Relaxed point defects in CuVO3 (R-3)

Each is one defect in a periodic cell, named by the atoms that it adds and removes. Nearby atoms may have rearranged, and its site needn't be the most stable one. Unless it was free, the lattice is the bulk crystal's, which may come from another functional.

Cu in place of one V atom (Cu17O48V15, charge -4), loosely relaxed in r2SCAN:
80
Lattice="-4.9287 -8.5367 0 -9.8574 0 0 -4.9287 -2.8456 -9.3726" pbc="T T T"
V -14.782 -8.543 -9.067
V -9.84 -8.544 -9.099
V -12.327 -4.289 -9.095
V -7.399 -4.251 -9.093
O -13.849 -9.854 -8.285
O -8.92 -9.862 -8.309
O -16.389 -8.692 -8.29
O -11.452 -8.66 -8.342
O -14.115 -7.075 -8.295
O -9.182 -7.069 -8.321
O -11.381 -5.587 -8.306
O -6.486 -5.589 -8.338
O -13.933 -4.423 -8.306
O -8.993 -4.42 -8.306
O -11.625 -2.828 -8.35
O -6.707 -2.795 -8.311
Cu -12.284 -7.116 -7.36
Cu -7.412 -7.082 -7.358
Cu -9.879 -2.88 -7.354
Cu -4.923 -2.847 -7.229
Cu -12.386 -9.98 -6.696
Cu -17.238 -9.891 -6.694
Cu -14.74 -5.728 -6.697
Cu -9.859 -5.7 -6.628
O -10.555 -9.909 -5.96
O -13.162 -2.974 -5.954
O -5.863 -4.183 -5.949
O -15.466 -9.973 -5.803
O -13.208 -8.4 -5.814
O -8.264 -8.323 -5.767
O -15.695 -7.225 -5.806
O -12.941 -5.747 -5.77
O -8.363 -2.981 -5.771
O -10.788 -7.233 -5.723
O -8.067 -5.716 -5.709
O -10.727 -4.111 -5.723
V -9.869 -8.721 -4.966
V -14.787 -8.532 -5.012
V -12.468 -4.166 -4.966
V -7.247 -4.183 -4.962
V -12.24 -7.077 -4.44
V -7.458 -7.056 -4.425
V -9.876 -2.929 -4.431
O -11.408 -8.484 -3.675
O -6.45 -8.369 -3.651
O -13.877 -7.296 -3.657
O -6.654 -5.637 -3.666
O -11.498 -2.943 -3.663
O -9.242 -1.394 -3.661
O -11.58 -5.743 -3.57
O -3.777 -4.302 -3.565
O -9.049 -4.171 -3.563
O -6.797 -3.089 -3.561
O -4.222 -1.13 -3.58
O -8.937 -7.161 -3.545
Cu -4.952 -2.853 -3.538
Cu -4.892 -5.743 -2.737
Cu -7.461 -1.399 -2.717
Cu -2.424 -1.363 -2.725
Cu -9.863 -5.691 -2.622
Cu -14.783 -8.537 -2.06
Cu -9.862 -8.511 -2.005
Cu -12.294 -4.279 -1.996
Cu -7.419 -4.292 -2.005
O -12.993 -8.587 -1.092
O -8.052 -8.561 -1.065
O -10.701 -6.985 -1.059
O -5.777 -6.964 -1.099
O -13.237 -5.823 -1.072
O -8.311 -5.777 -1.057
O -5.575 -4.317 -1.088
O -8.276 -2.694 -1.067
O -3.331 -2.672 -1.091
O -10.793 -1.528 -1.103
O -5.874 -1.549 -1.089
O -10.552 -4.316 -1.048
V -12.32 -7.134 -0.284
V -7.369 -7.102 -0.285
V -9.878 -2.83 -0.284
V -4.926 -2.849 -0.297

Cu in place of one V atom (Cu17O48V15, charge -3, atomic moments summing to 1 μB), loosely relaxed in r2SCAN:
80
Lattice="-4.9287 -8.5367 0 -9.8574 0 0 -4.9287 -2.8456 -9.3726" pbc="T T T"
V -14.784 -8.541 -9.068
V -9.833 -8.545 -9.094
V -12.327 -4.294 -9.082
V -7.402 -4.246 -9.092
O -8.927 -9.867 -8.306
O -13.847 -9.85 -8.29
O -16.387 -8.699 -8.288
O -11.449 -8.662 -8.346
O -14.122 -7.072 -8.293
O -9.178 -7.074 -8.315
O -11.381 -5.585 -8.287
O -6.485 -5.58 -8.337
O -13.935 -4.42 -8.302
O -8.99 -4.415 -8.301
O -11.629 -2.827 -8.343
O -6.707 -2.79 -8.319
Cu -12.292 -7.116 -7.359
Cu -7.408 -7.083 -7.364
Cu -9.875 -2.869 -7.353
Cu -4.926 -2.84 -7.218
Cu -12.387 -9.966 -6.716
Cu -17.236 -9.897 -6.693
Cu -14.756 -5.728 -6.697
Cu -9.859 -5.701 -6.621
O -10.564 -9.909 -5.949
O -5.87 -4.174 -5.946
O -13.158 -2.982 -5.941
O -15.464 -9.976 -5.795
O -13.209 -8.391 -5.816
O -8.275 -8.339 -5.763
O -15.709 -7.225 -5.81
O -12.959 -5.732 -5.765
O -8.359 -2.971 -5.769
O -10.798 -7.237 -5.73
O -8.07 -5.715 -5.712
O -10.72 -4.109 -5.728
V -9.877 -8.708 -4.977
V -14.79 -8.524 -5.018
V -12.429 -4.187 -4.998
V -7.263 -4.186 -4.978
V -12.238 -7.098 -4.423
V -7.458 -7.06 -4.419
V -9.871 -2.904 -4.416
O -11.414 -8.487 -3.661
O -6.456 -8.37 -3.651
O -13.883 -7.294 -3.658
O -6.669 -5.629 -3.663
O -11.498 -2.953 -3.657
O -9.238 -1.385 -3.652
O -8.946 -7.174 -3.556
O -11.559 -5.748 -3.593
O -9.03 -4.159 -3.57
O -6.767 -3.062 -3.563
Cu -4.917 -2.911 -3.583
O -4.267 -1.16 -3.566
O -3.754 -4.332 -3.52
Cu -4.892 -5.749 -2.74
Cu -7.457 -1.4 -2.696
Cu -2.446 -1.361 -2.742
Cu -9.852 -5.689 -2.627
Cu -14.785 -8.536 -2.056
Cu -9.865 -8.523 -1.997
Cu -12.274 -4.272 -2.008
Cu -7.419 -4.278 -2.022
O -12.99 -8.588 -1.09
O -8.052 -8.558 -1.071
O -10.7 -6.983 -1.064
O -5.778 -6.956 -1.111
O -13.231 -5.822 -1.065
O -8.313 -5.773 -1.065
O -10.551 -4.312 -1.052
O -5.573 -4.31 -1.085
O -8.275 -2.695 -1.059
O -3.338 -2.669 -1.092
O -5.876 -1.555 -1.078
O -10.795 -1.53 -1.108
V -12.314 -7.138 -0.288
V -7.369 -7.097 -0.298
V -9.88 -2.823 -0.287
V -4.925 -2.85 -0.29

V in place of one O atom (Cu16O47V17, charge +1, atomic moments summing to 3.5 μB), loosely relaxed in r2SCAN:
80
Lattice="-4.9287 -8.5367 0 -9.8574 0 0 -4.9287 -2.8456 -9.3726" pbc="T T T"
V -9.843 -8.592 -9.052
V -7.4 -4.326 -9.083
V -14.761 -8.579 -9.019
O -9.138 -7.129 -8.353
O -13.829 -9.886 -8.265
O -8.898 -9.894 -8.262
O -11.434 -8.759 -8.296
O -16.366 -8.742 -8.253
O -11.376 -5.576 -8.306
O -6.471 -5.618 -8.291
O -13.853 -4.464 -8.274
O -8.998 -4.478 -8.292
O -11.611 -2.901 -8.274
O -6.762 -2.83 -8.326
O -14.101 -7.105 -8.247
Cu -5.006 -2.829 -7.458
Cu -12.282 -7.208 -7.435
Cu -7.404 -7.133 -7.359
Cu -9.86 -2.909 -7.327
V -12.282 -4.252 -7.039
Cu -12.342 -9.961 -6.686
Cu -14.799 -5.73 -6.666
Cu -9.797 -5.606 -6.686
Cu -17.245 -9.884 -6.588
O -5.775 -4.09 -5.863
O -10.544 -9.913 -5.813
O -13.172 -8.345 -5.766
O -8.249 -8.306 -5.776
O -15.725 -7.201 -5.781
O -10.763 -7.132 -5.826
O -8.453 -2.977 -5.81
O -15.451 -9.978 -5.717
O -8.06 -5.704 -5.739
O -12.908 -5.581 -5.678
O -13.18 -3.011 -5.741
V -14.79 -8.468 -4.981
V -9.875 -8.468 -5.033
V -7.317 -4.231 -4.995
V -12.325 -7.094 -4.456
V -4.852 -2.762 -4.519
V -7.419 -7.092 -4.391
V -9.73 -2.728 -4.372
V -12.455 -4.284 -4.35
O -6.567 -3.001 -3.756
O -11.318 -8.365 -3.663
O -11.388 -2.961 -3.658
O -4.207 -1.358 -3.698
O -6.441 -8.388 -3.61
O -13.916 -7.195 -3.642
O -8.991 -7.244 -3.59
O -6.729 -5.608 -3.635
O -8.95 -4.132 -3.643
O -9.134 -1.306 -3.553
O -11.556 -5.655 -3.528
O -4.14 -4.139 -3.441
Cu -7.266 -1.397 -2.904
Cu -2.449 -1.398 -2.676
Cu -9.803 -5.658 -2.599
Cu -4.979 -5.731 -2.599
Cu -9.828 -8.496 -2.052
Cu -7.369 -4.318 -2.073
Cu -14.794 -8.555 -2.005
Cu -12.305 -4.295 -1.643
O -8.282 -2.818 -1.172
O -5.784 -1.56 -1.236
O -12.979 -8.563 -1.149
O -8.054 -8.599 -1.1
O -5.777 -6.994 -1.087
O -8.323 -5.832 -1.053
O -3.313 -2.658 -1.086
O -10.696 -6.992 -1.018
O -13.249 -5.875 -1.043
O -10.482 -4.351 -1.013
O -5.614 -4.355 -1.05
O -10.757 -1.565 -1.046
V -7.385 -7.165 -0.309
V -4.94 -2.88 -0.287
V -12.29 -7.146 -0.243
V -9.839 -2.866 -0.236
V -7.373 -1.503 -0.171

V in place of one O atom (Cu16O47V17, charge +3, atomic moments summing to 3.5 μB), loosely relaxed in r2SCAN:
80
Lattice="-4.9287 -8.5367 0 -9.8574 0 0 -4.9287 -2.8456 -9.3726" pbc="T T T"
V -7.396 -4.284 -9.091
V -14.763 -8.58 -9.037
V -9.867 -8.608 -9.044
O -9.138 -7.128 -8.36
O -13.829 -9.869 -8.267
O -11.453 -8.753 -8.284
O -16.374 -8.745 -8.265
O -14.136 -7.079 -8.272
O -6.467 -5.614 -8.329
O -9.004 -4.486 -8.296
O -13.883 -4.398 -8.285
O -11.633 -2.924 -8.258
O -6.772 -2.824 -8.314
O -8.907 -9.89 -8.25
O -11.403 -5.549 -8.189
Cu -12.319 -7.196 -7.455
Cu -7.374 -7.139 -7.378
Cu -5.021 -2.815 -7.433
Cu -9.855 -2.909 -7.348
V -12.459 -4.316 -7.098
Cu -9.753 -5.72 -6.784
Cu -12.357 -9.945 -6.683
Cu -14.838 -5.724 -6.675
Cu -17.186 -9.895 -6.572
O -10.543 -9.927 -5.808
O -13.147 -8.284 -5.787
O -8.226 -8.324 -5.784
O -15.722 -7.205 -5.788
O -10.726 -7.137 -5.783
O -8.078 -5.726 -5.758
O -5.763 -4.08 -5.841
O -8.456 -2.971 -5.819
O -15.392 -9.973 -5.712
O -12.847 -5.557 -5.659
O -13.05 -3.043 -5.742
V -9.831 -8.483 -5.027
V -14.757 -8.434 -4.986
V -7.354 -4.271 -4.998
V -4.956 -2.752 -4.524
V -12.275 -7.074 -4.42
V -7.406 -7.099 -4.384
V -9.695 -2.68 -4.367
V -12.525 -4.245 -4.314
O -11.332 -8.364 -3.652
O -13.888 -7.192 -3.654
O -8.898 -4.113 -3.652
O -11.338 -2.975 -3.674
O -6.56 -2.984 -3.715
O -4.195 -1.359 -3.694
O -6.421 -8.389 -3.612
O -8.978 -7.256 -3.588
O -6.722 -5.625 -3.637
O -11.559 -5.645 -3.509
O -9.107 -1.286 -3.527
O -4.152 -4.18 -3.434
Cu -7.262 -1.389 -2.867
Cu -9.772 -5.654 -2.653
Cu -2.445 -1.41 -2.695
Cu -4.997 -5.758 -2.584
Cu -9.831 -8.516 -2.062
Cu -7.381 -4.289 -2.061
Cu -14.806 -8.543 -2
Cu -12.31 -4.323 -1.643
O -5.803 -1.566 -1.196
O -12.998 -8.57 -1.143
O -8.062 -8.605 -1.094
O -5.784 -6.988 -1.073
O -8.335 -5.829 -1.075
O -10.48 -4.37 -1.079
O -8.263 -2.791 -1.089
O -3.327 -2.689 -1.116
O -10.792 -1.569 -1.077
O -10.705 -7.027 -1.012
O -13.263 -5.887 -1.042
O -5.645 -4.34 -1.035
V -7.41 -7.149 -0.31
V -9.896 -2.9 -0.283
V -4.88 -2.909 -0.295
V -12.293 -7.13 -0.235
V -7.34 -1.444 -0.177

V in place of one O atom (Cu16O47V17, charge +5, atomic moments summing to 1.7 μB), loosely relaxed in r2SCAN:
80
Lattice="-4.9287 -8.5367 0 -9.8574 0 0 -4.9287 -2.8456 -9.3726" pbc="T T T"
V -9.876 -8.611 -9.055
V -7.398 -4.283 -9.085
V -14.764 -8.601 -9.038
O -9.147 -7.118 -8.371
O -13.83 -9.871 -8.266
O -8.909 -9.877 -8.264
O -16.386 -8.764 -8.274
O -11.448 -8.763 -8.288
O -14.167 -7.089 -8.281
O -6.476 -5.628 -8.341
O -9.006 -4.499 -8.294
O -13.933 -4.387 -8.26
O -6.782 -2.83 -8.309
O -11.455 -5.555 -8.167
O -11.64 -2.962 -8.221
Cu -12.351 -7.221 -7.491
Cu -7.373 -7.144 -7.388
Cu -9.834 -2.91 -7.359
Cu -5.032 -2.798 -7.442
V -12.546 -4.302 -7.125
Cu -9.772 -5.731 -6.801
Cu -12.342 -9.951 -6.685
Cu -17.156 -9.898 -6.577
Cu -14.823 -5.709 -6.619
O -10.521 -9.977 -5.782
O -13.136 -8.281 -5.792
O -8.208 -8.338 -5.793
O -15.722 -7.205 -5.79
O -10.712 -7.167 -5.805
O -8.08 -5.723 -5.781
O -5.773 -4.069 -5.795
O -8.422 -2.962 -5.796
O -15.367 -9.985 -5.707
O -12.806 -5.519 -5.685
O -12.982 -3.05 -5.713
V -9.8 -8.477 -5.038
V -14.752 -8.43 -4.994
V -7.391 -4.303 -5.009
V -5.034 -2.746 -4.466
V -12.267 -7.106 -4.444
V -7.383 -7.106 -4.383
V -9.668 -2.66 -4.353
V -12.467 -4.211 -4.31
O -11.325 -8.356 -3.65
O -13.866 -7.168 -3.677
O -11.348 -2.945 -3.668
O -4.209 -1.388 -3.685
O -6.406 -8.383 -3.613
O -8.972 -7.271 -3.608
O -11.535 -5.617 -3.594
O -6.74 -5.61 -3.631
O -8.898 -4.109 -3.646
O -6.545 -2.958 -3.637
O -4.129 -4.162 -3.484
O -9.11 -1.263 -3.513
Cu -7.279 -1.347 -2.84
Cu -9.778 -5.665 -2.674
Cu -2.437 -1.389 -2.69
Cu -4.988 -5.743 -2.619
Cu -9.824 -8.499 -2.056
Cu -14.81 -8.543 -1.985
Cu -7.402 -4.304 -2.028
Cu -12.321 -4.321 -1.657
O -5.788 -1.546 -1.153
O -13.003 -8.583 -1.1
O -8.055 -8.617 -1.096
O -5.793 -6.981 -1.085
O -13.263 -5.89 -1.078
O -8.348 -5.844 -1.071
O -10.486 -4.371 -1.108
O -3.339 -2.692 -1.127
O -10.791 -1.573 -1.071
O -10.718 -7.025 -1.014
O -5.638 -4.332 -1.043
O -8.265 -2.791 -1.045
V -7.407 -7.155 -0.322
V -9.925 -2.927 -0.291
V -4.866 -2.924 -0.299
V -12.312 -7.106 -0.245
V -7.315 -1.461 -0.171

V in place of one O atom (Cu16O47V17, charge +7), loosely relaxed in r2SCAN:
80
Lattice="-4.9287 -8.5367 0 -9.8574 0 0 -4.9287 -2.8456 -9.3726" pbc="T T T"
V -9.898 -8.615 -9.052
V -7.399 -4.268 -9.072
V -14.767 -8.609 -9.04
O -9.154 -7.114 -8.38
O -13.839 -9.876 -8.265
O -8.928 -9.873 -8.263
O -16.4 -8.771 -8.266
O -11.467 -8.763 -8.273
O -14.191 -7.094 -8.28
O -6.482 -5.632 -8.337
O -9.016 -4.51 -8.296
O -13.925 -4.373 -8.272
O -6.785 -2.833 -8.288
O -11.684 -3.023 -8.209
O -11.504 -5.536 -8.114
Cu -12.359 -7.204 -7.542
Cu -7.367 -7.139 -7.384
Cu -9.846 -2.904 -7.401
Cu -5.024 -2.818 -7.436
V -12.552 -4.361 -7.163
Cu -9.775 -5.752 -6.805
Cu -12.338 -9.954 -6.682
Cu -17.131 -9.889 -6.552
Cu -14.772 -5.695 -6.527
O -10.513 -9.987 -5.763
O -13.129 -8.29 -5.788
O -8.202 -8.332 -5.791
O -15.722 -7.216 -5.794
O -10.711 -7.172 -5.804
O -8.062 -5.719 -5.807
O -5.77 -4.053 -5.766
O -12.892 -3.075 -5.783
O -8.391 -2.952 -5.77
O -15.343 -10.002 -5.701
O -12.833 -5.527 -5.715
V -9.786 -8.471 -5.036
V -14.736 -8.427 -5
V -7.413 -4.317 -5.021
V -12.25 -7.108 -4.44
V -7.367 -7.116 -4.371
V -5.065 -2.73 -4.434
V -12.447 -4.194 -4.342
V -9.663 -2.648 -4.34
O -13.857 -7.164 -3.693
O -11.344 -2.944 -3.667
O -4.209 -1.385 -3.673
O -6.399 -8.382 -3.602
O -11.306 -8.334 -3.631
O -8.964 -7.271 -3.616
O -11.525 -5.602 -3.623
O -6.74 -5.602 -3.643
O -8.878 -4.105 -3.642
O -6.532 -2.954 -3.578
O -4.101 -4.159 -3.516
O -9.123 -1.255 -3.488
Cu -7.287 -1.325 -2.904
Cu -9.77 -5.664 -2.686
Cu -2.436 -1.391 -2.686
Cu -4.984 -5.747 -2.636
Cu -14.849 -8.538 -1.976
Cu -9.82 -8.492 -2.049
Cu -7.404 -4.303 -2.033
Cu -12.314 -4.339 -1.701
O -3.322 -2.709 -1.158
O -13.046 -8.58 -1.079
O -8.051 -8.624 -1.083
O -5.804 -6.963 -1.076
O -13.273 -5.883 -1.089
O -8.368 -5.848 -1.076
O -10.495 -4.374 -1.113
O -10.788 -1.576 -1.054
O -5.782 -1.529 -1.108
O -10.74 -7.038 -1.004
O -5.647 -4.318 -1.048
O -8.24 -2.806 -0.998
V -7.422 -7.147 -0.32
V -9.971 -2.943 -0.267
V -4.814 -2.948 -0.316
V -7.347 -1.43 -0.295
V -12.321 -7.055 -0.222

V in place of one O atom (Cu16O47V17, charge -1, atomic moments summing to 1.8 μB), loosely relaxed in r2SCAN:
80
Lattice="-4.9287 -8.5367 0 -9.8574 0 0 -4.9287 -2.8456 -9.3726" pbc="T T T"
V -9.784 -8.58 -9.098
V -7.413 -4.322 -9.093
V -14.788 -8.589 -9.025
O -13.85 -9.88 -8.256
O -8.905 -9.904 -8.263
O -11.427 -8.765 -8.333
O -16.374 -8.66 -8.253
O -14.083 -7.094 -8.303
O -9.151 -7.128 -8.327
O -11.377 -5.569 -8.315
O -6.451 -5.599 -8.297
O -13.835 -4.468 -8.316
O -8.985 -4.43 -8.314
O -11.613 -2.88 -8.292
O -6.749 -2.83 -8.343
Cu -12.231 -7.182 -7.46
Cu -5.015 -2.843 -7.44
Cu -7.461 -7.048 -7.321
Cu -9.823 -2.981 -7.252
V -12.24 -4.29 -7.034
Cu -17.238 -9.853 -6.654
Cu -12.309 -9.926 -6.723
Cu -14.791 -5.765 -6.704
Cu -10.07 -5.192 -5.982
O -5.732 -4.12 -5.86
O -15.444 -9.98 -5.788
O -10.528 -9.94 -5.791
O -13.175 -8.352 -5.791
O -8.255 -8.309 -5.778
O -15.733 -7.216 -5.778
O -10.776 -7.133 -5.77
O -13.196 -2.998 -5.803
O -8.294 -2.936 -5.767
O -12.947 -5.661 -5.708
O -8.101 -5.685 -5.722
V -14.783 -8.516 -5.014
V -9.87 -8.483 -5.015
V -7.262 -4.257 -4.979
V -12.299 -4.266 -4.541
V -4.809 -2.826 -4.493
V -12.329 -7.098 -4.43
V -7.406 -7.104 -4.399
V -9.706 -2.819 -4.444
O -11.341 -8.396 -3.651
O -13.928 -7.241 -3.673
O -6.487 -3.021 -3.699
O -11.377 -2.943 -3.685
O -4.191 -1.38 -3.687
O -6.453 -8.418 -3.627
O -8.984 -7.26 -3.588
O -6.681 -5.639 -3.638
O -8.922 -4.148 -3.615
O -9.168 -1.324 -3.631
O -11.623 -5.697 -3.479
O -4.034 -4.154 -3.503
Cu -7.321 -1.432 -2.905
Cu -2.445 -1.424 -2.661
Cu -9.808 -5.689 -2.613
Cu -4.941 -5.729 -2.647
Cu -14.834 -8.561 -2.059
Cu -9.831 -8.523 -2.038
Cu -7.352 -4.299 -2.035
Cu -12.351 -4.327 -1.729
O -13.046 -8.588 -1.196
O -8.286 -2.758 -1.184
O -5.82 -1.561 -1.177
O -8.061 -8.601 -1.095
O -5.813 -7.007 -1.119
O -13.355 -5.869 -1.074
O -8.322 -5.828 -1.071
O -10.511 -4.329 -1.052
O -3.337 -2.696 -1.055
O -10.787 -1.579 -1.08
O -10.689 -6.975 -1.012
O -5.627 -4.318 -1.033
V -7.38 -7.141 -0.312
V -9.836 -2.871 -0.285
V -12.284 -7.176 -0.208
V -4.958 -2.897 -0.188
V -7.374 -1.399 -0.14

V in place of one O atom (Cu16O47V17, charge -3), loosely relaxed in r2SCAN:
80
Lattice="-4.9287 -8.5367 0 -9.8574 0 0 -4.9287 -2.8456 -9.3726" pbc="T T T"
V -9.804 -8.56 -9.102
V -14.774 -8.528 -9.077
V -7.376 -4.36 -9.083
O -13.839 -9.883 -8.306
O -8.893 -9.897 -8.264
O -11.411 -8.754 -8.326
O -16.361 -8.7 -8.284
O -14.056 -7.094 -8.268
O -9.159 -7.116 -8.319
O -6.458 -5.628 -8.269
O -11.439 -5.531 -8.305
O -8.977 -4.436 -8.323
O -11.667 -2.9 -8.262
O -6.748 -2.839 -8.327
O -13.841 -4.431 -8.193
Cu -12.218 -7.187 -7.436
Cu -5.024 -2.803 -7.4
Cu -7.458 -7.087 -7.328
Cu -9.83 -2.943 -7.317
V -12.148 -4.246 -6.937
Cu -12.314 -9.913 -6.736
Cu -17.282 -9.82 -6.66
Cu -14.838 -5.775 -6.636
Cu -10.054 -5.187 -6.008
O -15.496 -9.989 -5.804
O -10.516 -9.943 -5.815
O -13.192 -8.338 -5.799
O -8.287 -8.3 -5.768
O -10.79 -7.129 -5.787
O -8.093 -5.669 -5.759
O -12.964 -5.629 -5.789
O -5.731 -4.116 -5.799
O -13.181 -2.995 -5.804
O -8.255 -2.885 -5.773
O -15.765 -7.236 -5.745
V -14.781 -8.562 -4.981
V -9.899 -8.494 -5.004
V -7.329 -4.204 -4.997
V -12.156 -4.215 -4.634
V -12.346 -7.099 -4.459
V -9.882 -2.893 -4.539
V -7.431 -7.082 -4.396
V -4.816 -2.874 -4.449
O -11.413 -8.411 -3.671
O -13.941 -7.183 -3.673
O -8.955 -4.15 -3.715
O -6.468 -2.996 -3.677
O -9.261 -1.298 -3.66
O -4.264 -1.347 -3.671
O -6.515 -8.391 -3.624
O -9.026 -7.23 -3.592
O -11.577 -5.677 -3.58
O -6.719 -5.618 -3.622
O -3.978 -4.118 -3.497
O -11.44 -2.874 -3.537
Cu -7.405 -1.441 -2.927
Cu -4.9 -5.688 -2.662
Cu -2.489 -1.372 -2.663
Cu -9.797 -5.671 -2.605
Cu -14.84 -8.568 -2.089
Cu -7.302 -4.384 -2.066
Cu -9.859 -8.58 -2.027
Cu -12.272 -4.31 -1.77
O -8.205 -2.865 -1.27
O -13.02 -8.623 -1.186
O -8.02 -8.632 -1.12
O -5.762 -7.016 -1.105
O -8.279 -5.863 -1.068
O -3.317 -2.708 -1.058
O -5.829 -1.583 -1.125
O -10.703 -7.082 -1.013
O -13.217 -5.878 -1.028
O -10.427 -4.393 -1.039
O -5.55 -4.349 -1.045
O -10.706 -1.571 -0.997
V -7.361 -7.185 -0.307
V -12.274 -7.199 -0.2
V -9.715 -2.795 -0.196
V -4.93 -2.847 -0.217
V -7.555 -1.509 -0.144

V in place of one O atom (Cu16O47V17, charge +2, atomic moments summing to 4.4 μB), loosely relaxed in r2SCAN:
80
Lattice="-4.9287 -8.5367 0 -9.8574 0 0 -4.9287 -2.8456 -9.3726" pbc="T T T"
V -7.4 -4.313 -9.08
V -14.753 -8.569 -9.029
V -9.846 -8.606 -9.045
O -9.142 -7.124 -8.352
O -13.823 -9.875 -8.269
O -11.436 -8.76 -8.289
O -16.36 -8.739 -8.261
O -14.105 -7.091 -8.257
O -11.403 -5.566 -8.284
O -6.468 -5.614 -8.306
O -9.004 -4.482 -8.288
O -13.858 -4.439 -8.29
O -11.615 -2.905 -8.263
O -6.766 -2.832 -8.319
O -8.895 -9.893 -8.243
Cu -12.289 -7.204 -7.441
Cu -7.378 -7.143 -7.375
Cu -5.012 -2.827 -7.444
Cu -9.854 -2.903 -7.34
V -12.332 -4.266 -7.072
Cu -9.758 -5.685 -6.76
Cu -12.347 -9.949 -6.687
Cu -14.798 -5.722 -6.666
Cu -17.218 -9.899 -6.566
O -5.772 -4.088 -5.852
O -10.548 -9.924 -5.801
O -13.16 -8.31 -5.775
O -8.239 -8.319 -5.781
O -15.721 -7.202 -5.794
O -10.745 -7.127 -5.814
O -8.062 -5.721 -5.754
O -8.453 -2.97 -5.812
O -15.416 -9.978 -5.716
O -12.873 -5.552 -5.674
O -13.111 -3.044 -5.725
V -9.854 -8.467 -5.028
V -14.777 -8.446 -4.984
V -7.343 -4.256 -4.999
V -4.919 -2.754 -4.525
V -12.3 -7.075 -4.44
V -7.416 -7.096 -4.391
V -9.715 -2.699 -4.367
V -12.533 -4.259 -4.308
O -11.334 -8.358 -3.663
O -13.906 -7.191 -3.652
O -8.937 -4.131 -3.659
O -11.37 -2.969 -3.682
O -6.572 -2.999 -3.731
O -4.207 -1.362 -3.692
O -6.435 -8.389 -3.615
O -8.992 -7.248 -3.591
O -6.734 -5.617 -3.638
O -11.576 -5.645 -3.511
O -9.12 -1.297 -3.534
O -4.165 -4.168 -3.41
Cu -7.26 -1.393 -2.891
Cu -2.449 -1.405 -2.686
Cu -5 -5.753 -2.584
Cu -9.802 -5.652 -2.622
Cu -9.827 -8.516 -2.06
Cu -7.368 -4.313 -2.072
Cu -14.801 -8.55 -2.008
Cu -12.308 -4.302 -1.605
O -12.987 -8.559 -1.15
O -8.281 -2.805 -1.169
O -5.799 -1.562 -1.215
O -8.056 -8.603 -1.097
O -5.775 -6.995 -1.078
O -8.319 -5.833 -1.065
O -3.33 -2.668 -1.096
O -10.773 -1.565 -1.061
O -10.695 -7.01 -1.022
O -13.251 -5.882 -1.033
O -10.472 -4.356 -1.036
O -5.625 -4.353 -1.044
V -7.395 -7.161 -0.307
V -9.846 -2.867 -0.26
V -4.927 -2.892 -0.293
V -12.277 -7.138 -0.234
V -7.379 -1.472 -0.178

V in place of one O atom (Cu16O47V17, charge +4, atomic moments summing to 2.6 μB), loosely relaxed in r2SCAN:
80
Lattice="-4.9287 -8.5367 0 -9.8574 0 0 -4.9287 -2.8456 -9.3726" pbc="T T T"
V -9.866 -8.616 -9.051
V -7.392 -4.285 -9.09
V -14.766 -8.593 -9.036
O -9.142 -7.121 -8.37
O -13.834 -9.872 -8.269
O -8.908 -9.886 -8.251
O -16.383 -8.758 -8.271
O -11.449 -8.76 -8.289
O -14.161 -7.084 -8.27
O -6.469 -5.621 -8.328
O -9.004 -4.496 -8.3
O -13.911 -4.39 -8.278
O -6.778 -2.823 -8.31
O -11.429 -5.557 -8.169
O -11.641 -2.947 -8.243
Cu -12.342 -7.215 -7.482
Cu -7.376 -7.141 -7.384
Cu -9.845 -2.917 -7.358
Cu -5.025 -2.816 -7.438
V -12.519 -4.318 -7.123
Cu -9.768 -5.722 -6.795
Cu -12.351 -9.949 -6.688
Cu -17.172 -9.893 -6.572
Cu -14.828 -5.715 -6.618
O -10.537 -9.958 -5.789
O -13.149 -8.288 -5.796
O -8.224 -8.33 -5.793
O -15.731 -7.211 -5.787
O -10.725 -7.154 -5.807
O -8.09 -5.721 -5.767
O -5.756 -4.069 -5.801
O -8.44 -2.968 -5.816
O -15.383 -9.98 -5.711
O -12.84 -5.53 -5.668
O -12.978 -3.06 -5.729
V -9.822 -8.476 -5.038
V -14.759 -8.437 -4.987
V -7.374 -4.287 -4.996
V -5.015 -2.75 -4.481
V -12.278 -7.102 -4.448
V -7.391 -7.1 -4.383
V -9.668 -2.671 -4.367
V -12.472 -4.215 -4.304
O -11.326 -8.357 -3.655
O -13.88 -7.177 -3.669
O -6.558 -2.954 -3.664
O -11.341 -2.946 -3.67
O -4.198 -1.381 -3.698
O -6.415 -8.388 -3.612
O -8.979 -7.27 -3.606
O -11.553 -5.622 -3.567
O -6.726 -5.627 -3.626
O -8.898 -4.119 -3.646
O -4.129 -4.156 -3.465
O -9.112 -1.269 -3.52
Cu -7.278 -1.348 -2.845
Cu -9.781 -5.667 -2.668
Cu -2.441 -1.393 -2.691
Cu -4.978 -5.74 -2.607
Cu -9.823 -8.503 -2.063
Cu -14.813 -8.541 -1.99
Cu -7.395 -4.303 -2.035
Cu -12.315 -4.328 -1.647
O -5.785 -1.545 -1.163
O -12.994 -8.579 -1.129
O -8.057 -8.611 -1.097
O -5.786 -6.981 -1.079
O -13.268 -5.889 -1.06
O -8.342 -5.84 -1.071
O -10.48 -4.372 -1.099
O -3.329 -2.694 -1.13
O -10.787 -1.568 -1.067
O -10.713 -7.019 -1.018
O -5.639 -4.328 -1.044
O -8.256 -2.795 -1.047
V -7.406 -7.155 -0.316
V -9.913 -2.919 -0.282
V -4.862 -2.917 -0.301
V -12.305 -7.118 -0.242
V -7.319 -1.451 -0.17
